Relaxed point defects in ScO (Pmmn)

Each is one defect in a periodic cell, named by the atoms that it adds and removes. Nearby atoms may have rearranged, and its site needn't be the most stable one. Unless it was free, the lattice is the bulk crystal's, which may come from another functional.

One interstitial Ni atom (NiO36Sc36, net moment 1.8 μB), relaxed in r2SCAN with the lattice free:
73
Lattice="0.0025 -0.0412 9.9276 10.3441 0.0156 0.0025 0.0166 10.1976 4.9206" pbc="T T T"
O 0.87 1.12 2.349
O 7.856 3.941 2.319
O 4.205 1.096 2.385
O 0.905 4.002 2.355
O 4.257 4.024 2.378
O 7.833 0.96 2.61
Sc 5.952 0.823 3.545
Sc 6.059 4.225 3.456
Sc 9.533 4.333 3.509
Sc 9.603 0.724 3.628
Sc 2.561 0.762 3.572
Sc 2.593 4.358 3.572
Sc 6.159 7.673 3.917
Sc 9.417 7.76 3.906
Sc 2.61 7.674 3.997
O 9.492 2.554 4.57
O 6.098 2.541 4.747
O 2.562 2.562 4.705
O 0.847 7.666 5.092
O 4.372 7.66 5.09
O 7.792 7.617 5.256
Sc 4.314 2.565 5.795
Sc 0.78 2.557 5.882
Sc 7.879 2.607 5.9
Sc 4.309 5.854 6.237
Sc 0.883 9.446 6.231
Sc 0.918 5.859 6.26
Sc 4.319 9.44 6.251
Sc 7.772 5.902 6.388
Sc 7.79 9.173 6.823
O 7.661 1.081 7.247
O 1.001 1.102 7.348
O 4.258 1.126 7.303
O 4.309 3.989 7.327
O 0.998 4.008 7.355
O 7.703 4.019 7.385
O 9.582 6.127 7.42
O 2.632 6.215 7.437
O 5.957 6.177 7.433
O 2.584 9.083 7.395
O 9.735 9.028 7.586
O 5.849 9.075 7.568
Sc 9.483 0.857 8.38
Sc 9.527 4.237 8.44
Sc 2.618 0.747 8.541
Sc 5.999 0.744 8.461
Sc 2.635 4.343 8.542
Sc 6.01 4.325 8.512
Sc 2.602 7.655 8.949
Sc 9.409 7.494 8.98
Sc 6.148 7.562 8.983
O 6.075 2.537 9.575
O 2.64 2.541 9.688
O 9.449 2.541 9.711
O 0.876 7.618 10.078
O 4.33 7.631 10.073
O 7.782 7.58 10.292
Sc 0.875 2.528 10.757
Sc 4.428 2.515 10.845
Sc 7.69 2.193 10.891
Sc 0.909 5.835 11.226
Sc 4.317 5.848 11.243
Sc 0.949 9.446 11.182
Sc 4.267 9.455 11.159
Sc 7.789 5.792 11.304
Sc 7.767 9.316 11.387
O 5.871 9.055 12.31
O 9.665 9.123 12.305
O 6.036 6.099 12.398
O 2.596 6.192 12.416
O 9.553 6.164 12.418
O 2.627 9.066 12.4
Ni 7.778 9.676 14.597
